Relaxed structures from a DFT study of atomic H adsorbed on Ni-terminated δ-Ni2Si(100) (axes b < a < c) precovered with 1.9 (EtCp) per nm²

They can include metastable forms and reference structures, such as a clean host or a free molecule. Learned potentials proposed many of the starting structures, and made any amorphous part.

A slab (C21H28Ni72Si36), relaxed in rev-vdW-DF2 with the first 48 atoms held:
157
Lattice="13.1821 0 0 -5.6624 11.904 0 0 0 25" pbc="T T F"
Ni -0.02 1.707 6
Ni 10.021 3.691 6
Ni 6.881 5.675 6
Ni 3.74 7.659 6
Ni 0.599 9.643 6
Ni -2.542 11.627 6
Ni 4.464 1.849 6.646
Ni 1.323 3.833 6.646
Ni -1.818 5.817 6.646
Ni 8.223 7.801 6.646
Ni 5.083 9.785 6.646
Ni 1.942 11.769 6.646
Si 8.826 1.8 6.872
Si 5.686 3.784 6.872
Si 2.545 5.768 6.872
Si -0.596 7.752 6.872
Si -3.737 9.736 6.872
Si 6.305 11.72 6.872
Si 2.235 1.8 7.232
Si -0.905 3.784 7.232
Si 9.136 5.768 7.232
Si 5.995 7.752 7.232
Si 2.854 9.736 7.232
Si -0.286 11.72 7.232
Ni 11.055 1.849 7.459
Ni 7.914 3.833 7.459
Ni 4.773 5.817 7.459
Ni 1.632 7.801 7.459
Ni -1.508 9.785 7.459
Ni -4.649 11.769 7.459
Ni 6.571 1.707 8.104
Ni 3.43 3.691 8.104
Ni 0.289 5.675 8.104
Ni -2.851 7.659 8.104
Ni 7.19 9.643 8.104
Ni 4.049 11.627 8.104
Ni 3.47 0.277 8.508
Ni 0.33 2.261 8.508
Ni 10.371 4.245 8.508
Ni 7.23 6.229 8.508
Ni 4.09 8.213 8.508
Ni 0.949 10.197 8.508
Ni 12.169 0.135 9.154
Ni 9.028 2.119 9.154
Ni 5.887 4.103 9.154
Ni 2.747 6.087 9.154
Ni -0.394 8.071 9.154
Ni -3.535 10.055 9.154
Si 1.519 4.147 9.247
Si 7.807 0.17 9.284
Si 8.418 8.113 9.279
Si 4.669 2.169 9.353
Si -1.614 6.143 9.358
Si 5.281 10.102 9.372
Si 1.183 0.151 9.778
Si 11.243 2.131 9.775
Si 8.087 4.114 9.777
Si 4.961 6.09 9.775
Si 1.803 8.088 9.776
Si -1.339 10.06 9.778
Ni 5.555 0.112 9.887
Ni 2.429 2.092 9.873
Ni -0.718 4.096 9.89
Ni 9.327 6.056 9.898
Ni 6.177 8.045 9.919
Ni 3.041 10.014 9.93
Ni 10.077 0.206 10.591
Ni 6.865 2.215 10.589
Ni 3.787 4.165 10.588
Ni 0.586 6.247 10.628
Ni -2.504 8.145 10.602
Ni 7.469 10.174 10.559
Ni 0.04 1.809 11.03
Ni 6.932 5.742 11.047
Ni 3.779 7.695 11.009
Ni 0.609 9.724 10.999
Ni 10.055 3.732 11.057
Ni -2.512 11.673 11.05
Ni 1.338 3.861 11.441
Ni 8.223 7.793 11.479
Ni 1.935 11.747 11.489
Ni 4.46 1.823 11.617
Ni -1.811 5.795 11.618
Ni 5.077 9.764 11.647
Si 8.835 1.786 11.953
Si 2.55 5.783 11.968
Si -3.759 9.735 11.975
Si 2.236 1.825 12.163
Ni 11.096 1.805 12.219
Si 5.613 3.662 12.227
Si -0.884 3.781 12.195
Ni 7.871 3.826 12.218
Si 9.143 5.749 12.199
Ni 4.8 5.774 12.212
Si 5.988 7.751 12.245
Si 2.871 9.742 12.248
Si -0.285 11.702 12.192
Ni -4.694 11.801 12.212
Si -0.673 7.633 12.265
Ni 1.585 7.828 12.265
Ni -1.504 9.747 12.269
Si 6.232 11.593 12.312
Ni 6.689 1.58 13.014
Ni 3.265 3.738 13.012
Ni 0.43 5.537 13.045
Ni -3.006 7.675 13.008
Ni 7.3 9.557 12.973
Ni 3.886 11.693 13.032
H 2.187 8.76 13.45
H 1.456 0.14 14.416
H 10.18 3.381 14.584
C 7.048 0.422 14.709
C 2.022 3.498 14.697
C 0.805 4.352 14.726
H 3.486 7.572 14.705
C 2.651 11.541 14.717
H 8.319 6.868 14.82
C 8.85 7.814 14.751
C 8.159 9.116 14.818
C 9.37 0.555 15.018
C 7.4 1.779 15.015
H 1.966 2.441 14.957
H -0.155 3.935 15.035
C 3.134 4.341 15.025
C 1.24 5.681 15.04
H 2.646 10.494 15.028
H 0.446 11.862 15.011
H 5.47 6.071 15.075
C -2.96 8.023 15.052
C 8.817 1.865 15.17
H 8.059 4.584 15.188
C 2.665 5.679 15.197
H 7.135 9.151 15.223
C -4.022 10.083 15.219
H 6.703 2.555 15.338
C -2.792 9.437 15.3
H 10.367 0.284 15.369
H 4.115 3.991 15.352
H 0.6 6.497 15.384
H -2.251 7.248 15.351
C -4.239 11.547 15.42
C 9.609 3.09 15.49
H -1.844 9.918 15.549
H 6.775 11.533 15.474
C 3.5 6.865 15.558
C 4.949 6.546 15.923
H 2.272 0.064 15.986
C 8.78 4.28 15.965
C 0.095 0 16.082
H -0.021 1.091 16.176
H 10.376 2.827 16.242
H 9.425 5.144 16.181
H 5.496 7.467 16.173
H 3.005 7.406 16.385
H 5.012 5.87 16.79
H 8.215 4.04 16.88
H 7.535 11.459 17.086

A slab (C21H28Ni72Si36), relaxed in rev-vdW-DF2 with the first 48 atoms held:
157
Lattice="13.1821 0 0 -5.6624 11.904 0 0 0 25" pbc="T T F"
Ni -0.02 1.707 6
Ni 10.021 3.691 6
Ni 6.881 5.675 6
Ni 3.74 7.659 6
Ni 0.599 9.643 6
Ni -2.542 11.627 6
Ni 4.464 1.849 6.646
Ni 1.323 3.833 6.646
Ni -1.818 5.817 6.646
Ni 8.223 7.801 6.646
Ni 5.083 9.785 6.646
Ni 1.942 11.769 6.646
Si 8.826 1.8 6.872
Si 5.686 3.784 6.872
Si 2.545 5.768 6.872
Si -0.596 7.752 6.872
Si -3.737 9.736 6.872
Si 6.305 11.72 6.872
Si 2.235 1.8 7.232
Si -0.905 3.784 7.232
Si 9.136 5.768 7.232
Si 5.995 7.752 7.232
Si 2.854 9.736 7.232
Si -0.286 11.72 7.232
Ni 11.055 1.849 7.459
Ni 7.914 3.833 7.459
Ni 4.773 5.817 7.459
Ni 1.632 7.801 7.459
Ni -1.508 9.785 7.459
Ni -4.649 11.769 7.459
Ni 6.571 1.707 8.104
Ni 3.43 3.691 8.104
Ni 0.289 5.675 8.104
Ni -2.851 7.659 8.104
Ni 7.19 9.643 8.104
Ni 4.049 11.627 8.104
Ni 3.47 0.277 8.508
Ni 0.33 2.261 8.508
Ni 10.371 4.245 8.508
Ni 7.23 6.229 8.508
Ni 4.09 8.213 8.508
Ni 0.949 10.197 8.508
Ni 12.169 0.135 9.154
Ni 9.028 2.119 9.154
Ni 5.887 4.103 9.154
Ni 2.747 6.087 9.154
Ni -0.394 8.071 9.154
Ni -3.535 10.055 9.154
Si 7.805 0.179 9.278
Si 4.665 2.172 9.34
Si 1.518 4.145 9.258
Si -1.614 6.137 9.345
Si 8.42 8.11 9.265
Si 5.282 10.109 9.367
Si 1.194 0.156 9.775
Si 11.239 2.133 9.772
Si 8.087 4.121 9.784
Si 4.956 6.103 9.782
Si 1.811 8.094 9.778
Si -1.318 10.065 9.777
Ni 5.56 0.118 9.88
Ni 2.426 2.091 9.886
Ni -0.727 4.081 9.888
Ni 9.329 6.052 9.891
Ni 6.171 8.053 9.891
Ni 3.049 10.031 9.902
Ni 10.078 0.225 10.602
Ni 6.854 2.244 10.579
Ni 3.787 4.186 10.575
Ni 0.581 6.213 10.572
Ni -2.489 8.144 10.572
Ni 7.489 10.162 10.565
Ni 0.647 9.71 11.05
Ni 0 1.749 11.057
Ni 10.055 3.718 11.071
Ni 6.911 5.742 11.054
Ni 3.783 7.733 11.065
Ni -2.495 11.675 11.051
Ni 1.308 3.817 11.458
Ni 8.216 7.778 11.468
Ni 1.939 11.772 11.489
Ni 4.453 1.857 11.597
Ni -1.816 5.811 11.605
Ni 5.075 9.825 11.652
Si 2.524 5.741 11.947
Si -3.743 9.69 11.946
Si 8.789 1.791 11.981
Si 2.232 1.818 12.194
Si -0.895 3.789 12.197
Ni 7.876 3.849 12.243
Ni 4.782 5.809 12.245
Si 9.147 5.779 12.2
Ni 1.616 7.816 12.238
Si 6.005 7.783 12.202
Ni -1.485 9.759 12.238
Si 2.853 9.783 12.223
Si 6.289 11.643 12.194
Si -0.28 11.735 12.174
Ni -4.641 11.76 12.231
Ni 11.061 1.831 12.304
Si 5.606 3.69 12.274
Si -0.653 7.642 12.263
Ni 6.637 1.669 13.02
Ni 3.319 3.77 13.008
Ni 0.404 5.616 13.004
Ni -2.938 7.73 13.008
Ni 7.32 9.594 13.003
Ni 3.894 11.778 13.126
H 11.014 0.661 13.496
H 0.527 9.807 14.404
H 0.124 1.981 14.478
H 7.129 5.935 14.503
C 1.732 5.883 14.647
C -3.241 9.069 14.64
C -4.49 9.875 14.634
C 2.986 5.086 14.651
C 7.705 1.851 14.806
C 8.949 1.066 14.875
H 3.941 5.55 14.894
H 1.744 6.945 14.888
H -2.281 9.527 14.884
H -4.469 10.94 14.864
C 6.628 0.926 15.026
C 2.63 3.739 14.988
C 0.666 4.984 14.982
C -3.612 7.727 14.986
C 7.617 8.991 14.982
H 7.686 2.907 15.077
C 1.208 3.671 15.149
C 2.935 11.606 15.099
H 9.893 1.524 15.166
C 8.15 7.673 15.153
C 1.507 11.521 15.184
H 5.603 1.192 15.293
H -0.323 5.273 15.349
C 0.413 2.451 15.448
H 3.321 2.979 15.359
H -2.937 6.955 15.365
H 6.64 9.305 15.353
C 0.707 10.287 15.396
C 7.375 6.444 15.466
H 3.619 10.832 15.452
H 5.376 7.299 15.649
H 2.038 1.034 15.788
H -0.293 10.567 15.772
H -0.54 2.745 15.92
H 2.319 8.912 15.927
H 8.024 5.734 16.007
C 6.078 6.689 16.239
C 1.14 1.41 16.302
C 1.354 9.259 16.328
H 0.704 8.379 16.445
H 0.486 0.55 16.504
H 5.58 5.737 16.472
H 6.27 7.213 17.187
H 1.453 1.833 17.268
H 1.537 9.685 17.325
